Relaxed crystal structures

Sr2As (I4/mmm), relaxed in r2SCAN:
{"group": "I4/mmm", "cell": {"a": 4.835, "c": 16.877}, "sites": [["Sr", "4c", 0, 0.5, 0], ["Sr", "4e", 0, 0, 0.319], ["As", "4e", 0, 0, 0.1337]]}

AcTeS (I4/mmm), relaxed in r2SCAN:
{"group": "I4/mmm", "cell": {"a": 4.441, "c": 18.008}, "sites": [["Ac", "4e", 0, 0, 0.1503], ["Te", "4c", 0, 0.5, 0], ["S", "4e", 0, 0, 0.3154]]}

AcSbTe (I4/mmm), relaxed in r2SCAN:
{"group": "I4/mmm", "cell": {"a": 4.519, "c": 20.172}, "sites": [["Ac", "4e", 0, 0, 0.1393], ["Sb", "4c", 0, 0.5, 0], ["Te", "4e", 0, 0, 0.3122]]}

AcBiTe (I4/mmm), relaxed in r2SCAN:
{"group": "I4/mmm", "cell": {"a": 4.603, "c": 20.236}, "sites": [["Ac", "4e", 0, 0, 0.1431], ["Bi", "4c", 0, 0.5, 0], ["Te", "4e", 0, 0, 0.3131]]}

AcBiTe (I4/mmm), relaxed in PBEsol:
{"group": "I4/mmm", "cell": {"a": 4.549, "c": 19.734}, "sites": [["Ac", "4e", 0, 0, 0.1428], ["Bi", "4c", 0, 0.5, 0], ["Te", "4e", 0, 0, 0.3137]]}

PbAcTe (I4/mmm), relaxed in r2SCAN:
{"group": "I4/mmm", "cell": {"a": 4.568, "c": 20.772}, "sites": [["Ac", "4e", 0, 0, 0.1448], ["Pb", "4c", 0, 0.5, 0], ["Te", "4e", 0, 0, 0.3113]]}

AcBiTe (P4/nmm), relaxed in r2SCAN:
{"group": "P4/nmm", "origin": 2, "cell": {"a": 4.609, "c": 10.097}, "sites": [["Bi", "2a", 0.75, 0.25, 0], ["Ac", "2c", 0.25, 0.25, 0.2861], ["Te", "2c", 0.25, 0.25, 0.6273]]}

AcBiTe (Pnma), relaxed in r2SCAN:
{"group": "Pnma", "cell": {"a": 8.401, "b": 4.572, "c": 11.264}, "sites": [["Ac", "4c", 0.2087, 0.25, 0.3449], ["Bi", "4c", 0.1065, 0.25, 0.0433], ["Te", "4c", 0.0924, 0.25, 0.6581]]}
